Relaxed structures: Pnnm Ti2Se(010) on P63/mmc Mg(0001)

4 cells of Ti2Se(010) on 19 of Mg(0001), with [001] along [7-810]; the film is strained by +1.3% and −0.2% in the plane and −0.2% along its normal. The learned potential PET-MAD placed the film on the substrate, for up to three pairs of terminations. DFT then relaxed up to 6 Å on each side of the interface, with the rest of the substrate held and the rest of the film rigid, and the same atoms of each slab alone.

The interface (95 Mg, 48 Se and 96 Ti atoms), relaxed in r2SCAN+rVV10:
239
Lattice="-1.5709 -13.6042 0 10.9962 -8.1625 0 0 0 40.32" pbc="T T F"
Mg 6.284 -18.139 7.173
Mg 9.425 -18.139 7.173
Mg 1.571 -15.418 7.173
Mg 4.713 -15.418 7.173
Mg 7.855 -15.418 7.173
Mg 0 -12.697 7.173
Mg 3.142 -12.697 7.173
Mg 6.284 -12.697 7.173
Mg 9.425 -12.697 7.173
Mg 1.571 -9.976 7.173
Mg 4.713 -9.976 7.173
Mg 7.855 -9.976 7.173
Mg 0 -7.255 7.173
Mg 3.142 -7.255 7.173
Mg 6.284 -7.255 7.173
Mg 9.425 -7.255 7.173
Mg 1.571 -4.534 7.173
Mg 4.713 -4.534 7.173
Mg 0 -1.814 7.173
Mg 9.427 -19.954 9.789
Mg 4.714 -17.233 9.789
Mg 7.856 -17.233 9.789
Mg 0.001 -14.512 9.789
Mg 3.143 -14.512 9.789
Mg 6.285 -14.512 9.789
Mg 9.427 -14.512 9.789
Mg 1.572 -11.791 9.789
Mg 4.714 -11.791 9.789
Mg 7.856 -11.791 9.789
Mg 0.001 -9.07 9.789
Mg 3.143 -9.07 9.789
Mg 6.285 -9.071 9.789
Mg 9.427 -9.071 9.789
Mg 1.572 -6.35 9.789
Mg 4.714 -6.35 9.789
Mg 7.856 -6.35 9.789
Mg 0.001 -3.629 9.789
Mg 3.143 -3.629 9.789
Mg 6.283 -18.139 12.386
Mg 9.425 -18.139 12.386
Mg 1.571 -15.418 12.386
Mg 4.713 -15.418 12.386
Mg 7.854 -15.418 12.386
Mg 0 -12.697 12.386
Mg 3.142 -12.697 12.386
Mg 6.283 -12.697 12.386
Mg 9.425 -12.697 12.386
Mg 1.571 -9.976 12.386
Mg 4.713 -9.976 12.386
Mg 7.854 -9.976 12.386
Mg 0 -7.256 12.386
Mg 3.142 -7.256 12.386
Mg 6.283 -7.256 12.386
Mg 9.425 -7.256 12.386
Mg 1.571 -4.535 12.386
Mg 4.713 -4.535 12.386
Mg 0 -1.814 12.386
Mg 7.943 -17.215 14.822
Mg 4.673 -17.268 14.858
Mg 3.126 -14.565 14.924
Mg 6.267 -14.628 14.893
Mg 4.697 -11.818 14.923
Mg 6.312 -9.06 14.94
Mg 4.747 -6.359 14.875
Mg 7.88 -6.365 14.893
Mg 9.458 -14.468 14.963
Mg 1.478 -11.784 14.995
Mg 7.797 -11.824 14.974
Mg 3.184 -9.133 14.987
Mg 9.457 -9.04 15.029
Mg 3.119 -3.734 14.991
Mg -0.05 -14.477 15.071
Mg 0 -9.028 15.056
Mg 1.539 -6.358 15.073
Mg -0.052 -3.592 15.096
Mg 9.385 -19.897 15.155
Mg 6.439 -17.981 17.159
Mg 3.019 -12.762 17.347
Mg 3.325 -7.261 17.344
Mg 1.425 -15.642 17.385
Mg 7.96 -15.494 17.358
Mg 5.989 -13.101 17.421
Mg 6.336 -7.162 17.443
Mg 4.522 -15.586 17.546
Mg 8.005 -10.064 17.487
Mg 1.629 -9.955 17.51
Mg 5.107 -10.122 17.611
Mg 4.913 -4.662 17.598
Mg 9.126 -12.836 17.665
Mg 1.207 -4.585 17.847
Mg 9.513 -18.006 17.851
Mg 0.059 -7.262 17.873
Mg 9.282 -7.178 17.925
Mg -0.043 -1.942 17.868
Mg -0.298 -12.697 17.979
Ti 5.75 -18.874 19.694
Ti 6.294 -15.281 19.741
Se 1.932 -14.781 19.747
Ti 6.721 -11.782 19.735
Se 2.291 -11.488 19.66
Se 2.596 -8.05 19.703
Se 3.092 -4.655 19.709
Ti 6.96 -8.623 19.77
Ti 4.055 -13.38 20.111
Ti 4.723 -6.596 20.146
Ti 3.513 -16.743 20.248
Ti 9.601 -15.781 20.423
Ti 10.137 -12.248 20.419
Ti 4.218 -9.925 20.379
Ti 9.278 -19.268 20.491
Ti 10.522 -8.848 20.497
Ti 0.755 -9.589 20.716
Se 7.527 -17.282 20.785
Se 8.018 -13.764 20.802
Ti 1.22 -6.149 20.777
Ti 1.663 -2.731 20.773
Ti 0.547 -12.96 20.914
Se 8.42 -10.373 20.883
Se 8.699 -7.05 20.875
Se 4.858 -15.185 21.76
Se 5.24 -11.797 21.759
Se 5.594 -8.362 21.808
Se 5.984 -4.997 21.76
Ti 2.646 -11.478 22.316
Ti 3.004 -8.096 22.322
Ti 3.422 -4.685 22.324
Ti 2.283 -14.894 22.35
Se -0.015 -11.168 22.623
Se 0.354 -7.793 22.567
Se 0.785 -4.374 22.583
Se 1.188 -0.983 22.632
Ti 9.275 -17.437 22.726
Ti 9.711 -14.02 22.726
Ti 8.92 -20.835 22.763
Ti 6.759 -18.863 22.806
Ti 7.192 -15.453 22.778
Ti 7.591 -12.05 22.803
Ti 10.129 -10.618 22.762
Ti 7.949 -8.653 22.834
Ti 4.098 -16.826 23.599
Ti 4.504 -13.423 23.599
Ti 4.875 -10.031 23.618
Ti 5.259 -6.613 23.619
Ti 1.451 -9.618 24.139
Ti 1.844 -6.232 24.124
Ti 2.248 -2.833 24.149
Ti 1.081 -13.021 24.152
Ti 9.427 -19.166 24.94
Ti 9.82 -15.765 24.94
Ti 10.213 -12.364 24.94
Ti 10.605 -8.963 24.94
Ti 7.256 -17.191 24.974
Ti 7.649 -13.79 24.974
Ti 8.042 -10.389 24.974
Ti 8.434 -6.988 24.974
Se 5.586 -15.273 25.11
Se 5.979 -11.872 25.11
Se 6.372 -8.471 25.11
Se 6.764 -5.07 25.11
Ti 2.939 -14.97 25.446
Ti 3.332 -11.569 25.446
Ti 3.725 -8.168 25.446
Ti 4.118 -4.767 25.446
Se 0.385 -14.669 26.022
Se 0.778 -11.268 26.022
Se 1.171 -7.867 26.022
Se 1.563 -4.466 26.022
Se 8.67 -20.804 26.844
Se 9.063 -17.403 26.844
Ti 4.63 -16.883 26.85
Se 9.456 -14.002 26.844
Ti 5.022 -13.482 26.85
Se 9.848 -10.601 26.844
Ti 5.415 -10.081 26.85
Ti 5.808 -6.679 26.85
Ti 7.003 -18.884 27.32
Ti 7.395 -15.483 27.32
Ti 7.788 -12.082 27.32
Ti 8.181 -8.681 27.32
Ti 1.698 -13.101 27.645
Ti 2.09 -9.701 27.645
Ti 2.483 -6.299 27.645
Ti 2.876 -2.898 27.645
Se 3.375 -15.017 28.111
Se 3.768 -11.616 28.111
Ti -0.674 -11.105 28.095
Se 4.161 -8.215 28.111
Ti -0.282 -7.704 28.095
Se 4.554 -4.814 28.111
Ti 0.111 -4.303 28.095
Ti 0.504 -0.902 28.095
Se 6.073 -17.056 28.892
Se 6.466 -13.655 28.892
Se 6.858 -10.254 28.892
Se 7.251 -6.853 28.892
Ti 8.234 -20.75 29.492
Ti 8.627 -17.349 29.492
Ti 9.019 -13.948 29.492
Ti 9.412 -10.547 29.492
Se -0.079 -12.897 29.793
Se 0.313 -9.496 29.793
Se 0.706 -6.095 29.793
Se 1.099 -2.693 29.793
Ti 3.758 -16.786 30.02
Ti 1.594 -14.813 30.012
Ti 4.151 -13.385 30.02
Ti 1.986 -11.412 30.012
Ti 4.543 -9.984 30.02
Ti 2.379 -8.011 30.012
Ti 4.936 -6.583 30.02
Ti 2.772 -4.609 30.012
Ti 6.383 -18.814 30.751
Ti 6.775 -15.414 30.751
Ti 7.168 -12.012 30.751
Ti 7.561 -8.611 30.751
Ti -1.172 -11.047 31.31
Ti -0.779 -7.646 31.31
Ti -0.386 -4.245 31.31
Ti 0.006 -0.844 31.31
Ti 3.551 -15.038 32.143
Ti 1.387 -13.063 32.104
Ti 3.944 -11.637 32.143
Ti 1.78 -9.662 32.104
Ti 4.337 -8.236 32.143
Ti 2.173 -6.261 32.104
Ti 4.729 -4.835 32.143
Ti 2.565 -2.86 32.104
Ti 8.061 -17.282 32.313
Se 5.361 -16.973 32.348
Ti 8.453 -13.881 32.313
Se 5.754 -13.572 32.348
Ti 8.846 -10.48 32.313
Se 6.146 -10.171 32.348
Ti 9.239 -7.079 32.313
Se 6.539 -6.77 32.348
Se -0.961 -12.795 33.212
Se -0.568 -9.394 33.212
Se -0.175 -5.993 33.212
Se 0.217 -2.592 33.212

The strained slab of Pnnm Ti2Se(010) alone (48 Se and 96 Ti atoms), relaxed in r2SCAN+rVV10:
144
Lattice="-1.5709 -13.6042 0 10.9962 -8.1625 0 0 0 26.88" pbc="T T F"
Se 1.868 -14.871 6.631
Se 2.257 -11.469 6.631
Se 2.653 -8.069 6.631
Se 3.043 -4.667 6.631
Ti 5.666 -18.755 6.798
Ti 6.061 -15.358 6.798
Ti 6.452 -11.953 6.798
Ti 6.846 -8.557 6.797
Ti 3.504 -16.786 7.28
Ti 3.896 -13.38 7.281
Ti 4.289 -9.984 7.28
Ti 4.681 -6.578 7.281
Ti 9.422 -19.191 7.622
Ti 9.814 -15.79 7.623
Ti 10.207 -12.389 7.622
Ti 10.6 -8.988 7.623
Se 7.602 -17.257 7.698
Se 7.994 -13.856 7.696
Se 8.387 -10.455 7.698
Se 8.779 -7.054 7.696
Ti 0.563 -12.998 7.913
Ti 0.957 -9.592 7.913
Ti 1.349 -6.196 7.913
Ti 1.742 -2.79 7.913
Se 4.791 -15.209 8.845
Se 5.185 -11.808 8.846
Se 5.577 -8.407 8.845
Se 5.97 -5.006 8.846
Ti 2.244 -14.913 9.337
Ti 2.637 -11.512 9.337
Ti 3.029 -8.111 9.337
Ti 3.423 -4.71 9.337
Se 0.008 -11.209 9.693
Se 0.401 -7.808 9.695
Se 0.794 -4.407 9.693
Se 1.186 -1.006 9.695
Ti 8.91 -20.855 9.753
Ti 6.768 -18.884 9.787
Ti 9.302 -17.455 9.754
Ti 7.161 -15.481 9.786
Ti 9.695 -14.053 9.753
Ti 7.554 -12.081 9.787
Ti 10.088 -10.652 9.754
Ti 7.946 -8.679 9.786
Ti 4.087 -16.85 10.675
Ti 4.479 -13.45 10.675
Ti 4.872 -10.048 10.675
Ti 5.265 -6.648 10.675
Ti 1.093 -13.057 11.199
Ti 1.486 -9.656 11.198
Ti 1.879 -6.255 11.199
Ti 2.272 -2.854 11.198
Ti 9.43 -19.192 11.972
Ti 7.259 -17.218 12.005
Ti 9.823 -15.791 11.972
Ti 7.652 -13.817 12.005
Ti 10.216 -12.39 11.972
Ti 8.045 -10.416 12.005
Ti 10.608 -8.989 11.972
Ti 8.437 -7.014 12.005
Se 5.589 -15.3 12.142
Se 5.982 -11.899 12.142
Se 6.375 -8.498 12.142
Se 6.767 -5.097 12.142
Ti 2.942 -14.996 12.477
Ti 3.335 -11.595 12.477
Ti 3.728 -8.194 12.477
Ti 4.12 -4.793 12.477
Se 0.388 -14.696 13.054
Se 0.781 -11.295 13.054
Se 1.173 -7.894 13.054
Se 1.566 -4.493 13.054
Se 8.673 -20.83 13.875
Se 9.066 -17.429 13.875
Ti 4.633 -16.909 13.881
Se 9.459 -14.028 13.875
Ti 5.025 -13.508 13.881
Se 9.851 -10.627 13.875
Ti 5.418 -10.107 13.881
Ti 5.811 -6.706 13.881
Ti 7.005 -18.911 14.351
Ti 7.398 -15.51 14.351
Ti 7.791 -12.109 14.351
Ti 8.184 -8.708 14.351
Ti 1.701 -13.128 14.676
Ti 2.093 -9.727 14.676
Ti 2.486 -6.326 14.676
Ti 2.879 -2.925 14.676
Se 3.378 -15.043 15.143
Se 3.771 -11.642 15.143
Ti -0.671 -11.132 15.127
Se 4.164 -8.241 15.143
Ti -0.279 -7.731 15.127
Se 4.556 -4.84 15.143
Ti 0.114 -4.33 15.127
Ti 0.507 -0.929 15.127
Se 6.076 -17.082 15.924
Se 6.468 -13.681 15.924
Se 6.861 -10.28 15.924
Se 7.254 -6.879 15.924
Ti 8.237 -20.777 16.524
Ti 8.629 -17.375 16.524
Ti 9.022 -13.975 16.524
Ti 9.415 -10.573 16.524
Se -0.076 -12.923 16.825
Se 0.316 -9.522 16.825
Se 0.709 -6.121 16.825
Se 1.102 -2.72 16.825
Ti 1.597 -14.839 17.044
Ti 1.989 -11.438 17.044
Ti 2.382 -8.037 17.044
Ti 2.775 -4.636 17.044
Ti 3.761 -16.813 17.052
Ti 4.154 -13.412 17.052
Ti 4.546 -10.011 17.052
Ti 4.939 -6.61 17.052
Ti 6.386 -18.841 17.782
Ti 6.778 -15.44 17.782
Ti 7.171 -12.039 17.782
Ti 7.564 -8.638 17.782
Ti -1.169 -11.074 18.341
Ti -0.776 -7.673 18.341
Ti -0.384 -4.272 18.341
Ti 0.009 -0.871 18.341
Ti 1.39 -13.09 19.136
Ti 1.783 -9.688 19.136
Ti 2.176 -6.288 19.136
Ti 2.568 -2.886 19.136
Ti 3.554 -15.065 19.174
Ti 3.947 -11.664 19.174
Ti 4.34 -8.263 19.174
Ti 4.732 -4.862 19.174
Ti 8.064 -17.309 19.345
Ti 8.456 -13.908 19.345
Ti 8.849 -10.507 19.345
Ti 9.242 -7.106 19.345
Se 5.364 -17 19.379
Se 5.756 -13.598 19.379
Se 6.149 -10.197 19.379
Se 6.542 -6.796 19.379
Se -0.958 -12.821 20.243
Se -0.565 -9.42 20.243
Se -0.172 -6.019 20.243
Se 0.22 -2.618 20.243

The interface (95 Mg, 48 Se and 96 Ti atoms), relaxed in r2SCAN+rVV10:
239
Lattice="-1.5709 -13.6042 0 10.9962 -8.1625 0 0 0 40.32" pbc="T T F"
Mg 6.284 -18.139 7.261
Mg 9.425 -18.139 7.261
Mg 1.571 -15.418 7.261
Mg 4.713 -15.418 7.261
Mg 7.855 -15.418 7.261
Mg 0 -12.697 7.261
Mg 3.142 -12.697 7.261
Mg 6.284 -12.697 7.261
Mg 9.425 -12.697 7.261
Mg 1.571 -9.976 7.261
Mg 4.713 -9.976 7.261
Mg 7.855 -9.976 7.261
Mg 0 -7.255 7.261
Mg 3.142 -7.255 7.261
Mg 6.284 -7.255 7.261
Mg 9.425 -7.255 7.261
Mg 1.571 -4.534 7.261
Mg 4.713 -4.534 7.261
Mg 0 -1.814 7.261
Mg 9.427 -19.954 9.877
Mg 4.714 -17.233 9.877
Mg 7.856 -17.233 9.877
Mg 0.001 -14.512 9.877
Mg 3.143 -14.512 9.877
Mg 6.285 -14.512 9.877
Mg 9.427 -14.512 9.877
Mg 1.572 -11.791 9.877
Mg 4.714 -11.791 9.877
Mg 7.856 -11.791 9.877
Mg 0.001 -9.07 9.877
Mg 3.143 -9.07 9.877
Mg 6.285 -9.071 9.877
Mg 9.427 -9.071 9.877
Mg 1.572 -6.35 9.877
Mg 4.714 -6.35 9.877
Mg 7.856 -6.35 9.877
Mg 0.001 -3.629 9.877
Mg 3.143 -3.629 9.877
Mg 6.283 -18.139 12.474
Mg 9.425 -18.139 12.474
Mg 1.571 -15.418 12.474
Mg 4.713 -15.418 12.474
Mg 7.854 -15.418 12.474
Mg 0 -12.697 12.474
Mg 3.142 -12.697 12.474
Mg 6.283 -12.697 12.474
Mg 9.425 -12.697 12.474
Mg 1.571 -9.976 12.474
Mg 4.713 -9.976 12.474
Mg 7.854 -9.976 12.474
Mg 0 -7.256 12.474
Mg 3.142 -7.256 12.474
Mg 6.283 -7.256 12.474
Mg 9.425 -7.256 12.474
Mg 1.571 -4.535 12.474
Mg 4.713 -4.535 12.474
Mg 0 -1.814 12.474
Mg 7.874 -11.747 14.907
Mg 7.811 -17.326 14.962
Mg 6.193 -14.482 14.975
Mg 9.43 -14.477 14.969
Mg 4.674 -11.738 15.033
Mg 6.324 -9.061 15.043
Mg 3.147 -9.038 15.033
Mg 9.434 -19.995 15.087
Mg 4.71 -17.267 15.091
Mg 3.143 -14.558 15.084
Mg 0.03 -14.471 15.066
Mg 9.47 -9.093 15.111
Mg -0.038 -9.027 15.089
Mg 4.728 -6.37 15.09
Mg 1.587 -6.336 15.126
Mg 0.044 -3.624 15.054
Mg 3.104 -3.61 15.085
Mg 1.532 -11.761 15.154
Mg 7.868 -6.39 15.152
Mg 7.712 -15.513 17.188
Mg 6.422 -12.602 17.34
Mg 9.384 -12.584 17.403
Mg 9.179 -18.202 17.561
Mg 3.213 -12.828 17.601
Mg 4.839 -9.998 17.577
Mg 7.911 -9.963 17.65
Mg 1.634 -9.72 17.6
Mg 4.538 -4.506 17.553
Mg 1.638 -15.321 17.694
Mg 3.164 -7.237 17.721
Mg -0.168 -7.074 17.654
Mg 0.132 -1.852 17.654
Mg 4.712 -15.655 17.817
Mg 6.234 -7.278 17.781
Mg 9.485 -7.298 17.828
Mg 6.137 -18.293 17.852
Mg -0.102 -12.707 17.857
Mg 1.389 -4.602 18.114
Se -0.195 -9.14 19.522
Se 8.14 -15.177 19.637
Se 5.309 -13.245 19.582
Se 2.592 -11.174 19.561
Ti 1.407 -7.165 20.247
Ti 9.704 -13.328 20.309
Ti 6.761 -11.202 20.256
Se 8.369 -9.081 20.348
Ti 3.929 -9.041 20.261
Se 5.665 -7.003 20.426
Ti 8.21 -6.383 20.386
Se 2.999 -4.975 20.363
Ti 5.611 -4.325 20.351
Se 0.137 -2.932 20.372
Ti 2.696 -2.39 20.431
Ti -0.022 -0.303 20.366
Ti 9.396 -19.258 20.507
Ti 6.724 -17.1 20.549
Ti 3.809 -15.059 20.589
Ti 1.213 -13.15 20.556
Ti 9.753 -15.925 21.435
Ti 4.233 -11.799 21.43
Ti 1.444 -9.814 21.407
Ti 6.988 -13.831 21.45
Ti 9.042 -11.076 21.958
Ti 6.293 -9.025 21.966
Ti 3.58 -6.938 21.978
Ti 0.866 -4.917 21.964
Ti 9.393 -7.74 22.636
Ti 1.138 -1.628 22.647
Ti 7.838 -18.457 22.678
Ti 5.083 -16.413 22.679
Ti 2.337 -14.359 22.713
Ti -0.416 -12.342 22.669
Ti 6.65 -5.694 22.664
Ti 3.895 -3.651 22.651
Se 7.584 -15.923 22.926
Se 4.829 -13.878 22.93
Se 2.079 -11.841 22.927
Se -0.673 -9.821 22.925
Ti 9.222 -13.737 23.226
Ti 6.451 -11.687 23.225
Ti 3.695 -9.642 23.225
Ti 0.963 -7.619 23.227
Se 7.994 -9.619 23.791
Se 5.249 -7.583 23.81
Se 2.499 -5.537 23.815
Se -0.253 -3.501 23.797
Ti 9.466 -16.264 24.624
Ti 6.709 -14.223 24.628
Ti 3.961 -12.174 24.628
Ti 1.213 -10.137 24.626
Se 8.353 -6.272 24.588
Se 5.602 -4.229 24.59
Se 2.847 -2.196 24.594
Se 0.102 -0.152 24.583
Ti 9.281 -19.379 25.074
Ti 6.532 -17.338 25.074
Ti 3.783 -15.298 25.074
Ti 1.034 -13.257 25.074
Ti 8.69 -11.558 25.403
Ti 5.941 -9.517 25.403
Ti 3.192 -7.476 25.403
Ti 0.443 -5.436 25.403
Se 8.944 -14.081 25.877
Se 6.195 -12.04 25.877
Se 3.446 -10 25.877
Ti 8.86 -8.458 25.868
Se 0.697 -7.959 25.877
Ti 6.111 -6.417 25.868
Ti 3.362 -4.377 25.868
Ti 0.613 -2.336 25.868
Se 8.582 -17.461 26.699
Se 5.833 -15.42 26.699
Se 3.084 -13.38 26.699
Se 0.335 -11.339 26.699
Ti 7.048 -19.521 27.274
Ti 4.299 -17.481 27.274
Ti 1.55 -15.44 27.274
Ti -1.199 -13.399 27.274
Se 9.776 -10.092 27.61
Se 7.027 -8.052 27.61
Se 4.278 -6.011 27.61
Se 1.529 -3.97 27.61
Ti 10.03 -12.619 27.747
Ti 7.281 -10.579 27.747
Ti 4.532 -8.538 27.747
Ti 1.783 -6.497 27.747
Ti 9.983 -15.556 27.777
Ti 7.234 -13.516 27.777
Ti 4.485 -11.475 27.777
Ti 1.736 -9.434 27.777
Ti 9.643 -18.896 28.553
Ti 6.893 -16.856 28.553
Ti 4.144 -14.815 28.553
Ti 1.395 -12.774 28.553
Ti 9.194 -8.01 29.074
Ti 6.444 -5.969 29.074
Ti 3.696 -3.928 29.074
Ti 0.946 -1.888 29.074
Se 9.045 -16.828 30.039
Se 6.296 -14.787 30.039
Ti 8.807 -14.272 29.97
Se 3.547 -12.746 30.039
Ti 6.058 -12.232 29.97
Ti 8.839 -11.357 29.972
Se 0.798 -10.706 30.039
Ti 3.309 -10.191 29.97
Ti 6.09 -9.316 29.972
Ti 0.56 -8.15 29.97
Ti 3.34 -7.276 29.972
Ti 0.592 -5.235 29.972
Ti 7.471 -18.952 30.41
Ti 4.722 -16.911 30.41
Ti 1.973 -14.871 30.41
Ti -0.777 -12.83 30.41
Se 10.265 -9.442 30.895
Se 7.516 -7.401 30.895
Se 4.767 -5.361 30.895
Se 2.018 -3.32 30.895
Ti 7.208 -16.43 31.791
Ti 4.459 -14.389 31.791
Ti 1.71 -12.348 31.791
Ti -1.039 -10.308 31.791
Ti 10.012 -15.525 32.068
Ti 7.263 -13.484 32.068
Se 9.83 -12.889 32.056
Ti 4.514 -11.443 32.068
Se 7.081 -10.849 32.056
Ti 1.765 -9.403 32.068
Se 4.332 -8.808 32.056
Se 1.583 -6.768 32.056
Ti 9.594 -7.472 32.385
Ti 6.845 -5.432 32.385
Ti 4.096 -3.391 32.385
Ti 1.347 -1.35 32.385
Ti 9.532 -10.412 32.956
Ti 6.783 -8.371 32.956
Ti 4.034 -6.331 32.956
Ti 1.285 -4.29 32.956
Se 7.727 -18.602 33.114
Se 4.978 -16.562 33.114
Se 2.229 -14.521 33.114
Se -0.52 -12.48 33.114

The strained slab of Pnnm Ti2Se(010) alone (48 Se and 96 Ti atoms), relaxed in r2SCAN+rVV10:
144
Lattice="-1.5709 -13.6042 0 10.9962 -8.1625 0 0 0 26.88" pbc="T T F"
Se 8.098 -15.22 6.6
Se 5.349 -13.179 6.6
Se 2.6 -11.139 6.6
Se -0.15 -9.098 6.6
Se 8.381 -9.092 7.437
Se 5.631 -7.051 7.437
Se 2.883 -5.011 7.437
Se 0.134 -2.969 7.437
Ti 9.53 -13.314 7.467
Ti 6.758 -11.257 7.467
Ti 4.033 -9.233 7.467
Ti 1.259 -7.175 7.467
Ti 9.441 -19.154 7.715
Ti 6.691 -17.112 7.715
Ti 3.943 -15.072 7.715
Ti 1.193 -13.031 7.715
Ti 8.226 -6.429 7.656
Ti 5.476 -4.389 7.655
Ti 2.728 -2.347 7.656
Ti -0.022 -0.307 7.655
Ti 9.726 -15.896 8.501
Ti 6.981 -13.851 8.502
Ti 4.229 -11.815 8.501
Ti 1.483 -9.769 8.502
Ti 9.039 -11.076 9.064
Ti 6.295 -9.028 9.066
Ti 3.54 -6.995 9.064
Ti 0.797 -4.946 9.066
Ti 7.828 -18.453 9.807
Ti 5.08 -16.412 9.807
Ti 2.33 -14.372 9.807
Ti -0.418 -12.331 9.807
Ti 9.364 -7.765 9.79
Ti 6.616 -5.725 9.79
Ti 3.866 -3.684 9.79
Ti 1.118 -1.643 9.79
Se 7.579 -15.915 10.037
Se 4.831 -13.875 10.037
Se 2.081 -11.834 10.037
Se -0.667 -9.794 10.037
Ti 9.193 -13.742 10.345
Ti 6.444 -11.701 10.345
Ti 3.695 -9.661 10.345
Ti 0.946 -7.62 10.345
Se 7.975 -9.639 10.925
Se 5.224 -7.597 10.925
Se 2.477 -5.558 10.925
Se -0.274 -3.516 10.925
Se 8.338 -6.28 11.725
Se 5.589 -4.239 11.725
Se 2.84 -2.198 11.725
Se 0.091 -0.157 11.725
Ti 9.44 -16.279 11.755
Ti 6.692 -14.238 11.755
Ti 3.942 -12.198 11.755
Ti 1.194 -10.157 11.755
Ti 9.266 -19.39 12.202
Ti 6.517 -17.349 12.202
Ti 3.768 -15.309 12.202
Ti 1.019 -13.268 12.202
Ti 8.675 -11.568 12.531
Ti 5.926 -9.528 12.531
Ti 3.176 -7.487 12.531
Ti 0.427 -5.446 12.531
Se 8.929 -14.092 13.005
Se 6.18 -12.051 13.005
Se 3.43 -10.01 13.005
Ti 8.844 -8.469 12.995
Se 0.682 -7.97 13.005
Ti 6.095 -6.428 12.995
Ti 3.346 -4.387 12.995
Ti 0.597 -2.347 12.995
Se 8.566 -17.472 13.826
Se 5.817 -15.431 13.826
Se 3.068 -13.39 13.826
Se 0.319 -11.35 13.826
Ti 7.033 -19.532 14.402
Ti 4.284 -17.491 14.402
Ti 1.535 -15.451 14.402
Ti -1.214 -13.41 14.402
Se 9.76 -10.103 14.737
Se 7.011 -8.062 14.737
Se 4.262 -6.022 14.737
Se 1.513 -3.981 14.737
Ti 9.968 -15.567 14.905
Ti 7.219 -13.526 14.905
Ti 10.015 -12.63 14.874
Ti 4.47 -11.486 14.905
Ti 7.266 -10.589 14.874
Ti 1.721 -9.445 14.905
Ti 4.516 -8.549 14.874
Ti 1.768 -6.508 14.874
Ti 9.627 -18.907 15.681
Ti 6.878 -16.866 15.681
Ti 4.129 -14.826 15.681
Ti 1.38 -12.785 15.681
Ti 9.178 -8.02 16.202
Ti 6.429 -5.98 16.202
Ti 3.68 -3.939 16.202
Ti 0.931 -1.898 16.202
Ti 8.792 -14.283 17.098
Ti 6.043 -12.242 17.098
Ti 8.823 -11.367 17.1
Ti 3.294 -10.202 17.098
Ti 6.074 -9.327 17.1
Ti 0.545 -8.161 17.098
Ti 3.325 -7.286 17.1
Ti 0.576 -5.245 17.1
Se 9.03 -16.839 17.166
Se 6.281 -14.798 17.166
Se 3.532 -12.757 17.166
Se 0.783 -10.717 17.166
Ti 7.455 -18.963 17.537
Ti 4.706 -16.922 17.537
Ti 1.957 -14.881 17.537
Ti -0.792 -12.841 17.537
Se 10.249 -9.453 18.023
Se 7.5 -7.412 18.023
Se 4.751 -5.372 18.023
Se 2.002 -3.331 18.023
Ti 7.193 -16.441 18.919
Ti 4.444 -14.4 18.919
Ti 1.694 -12.359 18.919
Ti -1.054 -10.319 18.919
Ti 9.996 -15.535 19.196
Ti 7.247 -13.495 19.196
Se 9.815 -12.9 19.184
Ti 4.498 -11.454 19.196
Se 7.065 -10.859 19.184
Ti 1.749 -9.413 19.196
Se 4.316 -8.819 19.184
Se 1.567 -6.778 19.184
Ti 9.579 -7.483 19.512
Ti 6.83 -5.442 19.512
Ti 4.08 -3.402 19.512
Ti 1.331 -1.361 19.512
Ti 9.517 -10.423 20.084
Ti 6.768 -8.382 20.084
Ti 4.019 -6.342 20.084
Ti 1.27 -4.301 20.084
Se 7.711 -18.613 20.242
Se 4.962 -16.572 20.242
Se 2.213 -14.532 20.242
Se -0.536 -12.491 20.242
